Relaxed point defects in NiIr7 (Fm-3m)

Each is one defect in a periodic cell, named by the atoms that it adds and removes. Nearby atoms may have rearranged, and its site needn't be the most stable one. Unless it was free, the lattice is the bulk crystal's, which may come from another functional.

One Ni vacancy (Ir42Ni5, net moment 14 μB), relaxed in r2SCAN:
47
Lattice="7.6362 -3.8181 3.8181 7.6362 3.8181 -3.8181 -3.8181 3.8181 7.6362" pbc="T T T"
Ir 3.818 1.909 -1.909
Ir 7.639 1.925 -1.925
Ir 5.746 3.817 -1.926
Ir 3.808 0 0
Ni 7.636 0 0
Ir 11.465 0 0
Ir 5.726 1.907 -0.002
Ir 9.55 1.907 -0.001
Ni 3.818 3.819 0.001
Ir 7.635 3.819 -0.012
Ir 3.818 -1.909 1.909
Ir 7.633 -1.925 1.925
Ir 1.892 -0.001 1.892
Ir 5.723 -0.001 1.907
Ir 9.546 -0.002 1.907
Ir 0 1.888 1.888
Ir 3.815 1.912 1.909
Ir 7.636 1.908 1.908
Ir 11.457 1.909 1.912
Ir 1.909 3.818 1.909
Ir 5.732 3.82 1.909
Ir 3.818 5.748 1.93
Ir 5.744 -1.926 3.817
Ir 9.526 -1.926 3.817
Ni 3.818 -0.006 3.812
Ir 7.637 -0.012 3.819
Ir -1.909 1.909 3.818
Ir 1.913 1.909 3.816
Ir 5.727 1.909 3.818
Ir 9.541 1.909 3.82
Ni 0 3.817 3.817
Ir 3.817 3.83 3.817
Ni 7.636 3.824 3.824
Ir 1.928 5.744 3.82
Ir 5.71 5.744 3.819
Ir 1.909 0 5.727
Ir 5.723 -0.002 5.728
Ir -0.003 1.909 5.724
Ir 3.818 1.91 5.728
Ir 7.639 1.906 5.727
Ir 1.908 3.82 5.73
Ir 5.732 3.819 5.729
Ir 9.562 3.819 5.744
Ir 3.819 -0.001 7.648
Ir 1.905 1.911 7.637
Ir 5.728 1.912 7.638
Ir 5.708 0.001 9.562

Cu in place of one Ni atom (CuIr42Ni5, net moment 14.4 μB), relaxed in r2SCAN:
48
Lattice="7.6362 -3.8181 3.8181 7.6362 3.8181 -3.8181 -3.8181 3.8181 7.6362" pbc="T T T"
Ir 3.823 1.912 -1.907
Ir 7.642 1.901 -1.896
Ir 5.723 3.821 -1.897
Cu 0.005 0.003 0.002
Ir 3.821 0.003 0.002
Ni 7.641 0.003 0.002
Ir 11.463 0.003 0.002
Ir 1.924 1.922 0.002
Ir 5.733 1.912 0.004
Ir 9.552 1.912 0.003
Ni 3.823 3.82 0.001
Ir 7.642 3.82 -0.002
Ir 3.823 -1.906 1.911
Ir 7.641 -1.895 1.899
Ir 1.924 0.004 1.921
Ir 5.731 0.005 1.911
Ir 9.55 0.004 1.91
Ir 0.005 1.922 1.92
Ir 3.825 1.913 1.91
Ir 7.641 1.911 1.91
Ir 11.458 1.912 1.912
Ir 1.914 3.821 1.911
Ir 5.735 3.82 1.912
Ir 3.823 5.72 1.901
Ir 5.723 -1.896 3.821
Ni 3.824 0 3.817
Ir 7.641 0 3.82
Ir -1.904 1.912 3.82
Ir 1.917 1.91 3.821
Ir 5.732 1.912 3.82
Ir 9.548 1.913 3.818
Ni 0.005 3.822 3.821
Ir 3.824 3.825 3.821
Ni 7.642 3.824 3.823
Ir 1.905 5.72 3.82
Ir 5.742 5.72 3.819
Ir 1.914 0.003 5.729
Ir 5.73 0.004 5.728
Ir 0.007 1.912 5.728
Ir 3.823 1.913 5.73
Ir 7.64 1.911 5.73
Ir -1.894 3.821 5.719
Ir 1.915 3.819 5.729
Ir 5.734 3.819 5.729
Ir 9.541 3.821 5.719
Ir 3.822 0.003 7.641
Ir 1.913 1.912 7.636
Ir 5.732 1.912 7.637

Cu in place of one Ir atom (CuIr41Ni6, net moment 14.8 μB), relaxed in r2SCAN:
48
Lattice="7.6362 -3.8181 3.8181 7.6362 3.8181 -3.8181 -3.8181 3.8181 7.6362" pbc="T T T"
Ir 3.823 1.935 -1.885
Ir 7.644 1.926 -1.912
Ir 5.733 3.829 -1.9
Ni 0.005 0.005 0.004
Ni 7.641 0.007 0.006
Ir 1.913 1.919 0.009
Ir 5.733 1.915 0
Ir 9.553 1.914 0.001
Ni 3.823 3.82 0.002
Ir 7.647 3.812 0.01
Ir 3.823 -1.898 1.919
Ir 7.639 -1.912 1.925
Ir 1.916 0.009 1.917
Ir 5.73 0.002 1.913
Ir 9.551 0.002 1.915
Cu 0.005 1.912 1.911
Ir 3.816 1.911 1.912
Ir 7.641 1.912 1.911
Ir 11.468 1.913 1.909
Ir 1.913 3.814 1.905
Ir 5.732 3.823 1.908
Ir 3.823 5.707 1.888
Ir 5.731 -1.898 3.827
Ni 3.822 0.003 3.819
Ir 7.637 0.012 3.811
Ir -1.904 1.905 3.813
Ir 1.917 1.906 3.814
Ir 5.73 1.91 3.821
Ir 9.551 1.908 3.821
Ni 0.005 3.817 3.816
Ir 3.817 3.829 3.823
Ni 7.641 3.816 3.815
Ir 1.914 5.73 3.82
Ir 5.744 5.731 3.822
Ir 1.917 0.004 5.727
Ir 5.73 -0.004 5.722
Ir 0.008 1.917 5.715
Ir 3.823 1.904 5.721
Ir 7.639 1.899 5.735
Ir -1.903 3.821 5.729
Ir 1.925 3.819 5.728
Ir 5.733 3.821 5.729
Ir 9.539 3.823 5.729
Ir 3.83 0.007 7.647
Ir 1.914 1.911 7.638
Ir 5.722 1.911 7.636
Ir -0.001 3.819 7.631
Ir 7.648 3.812 7.635
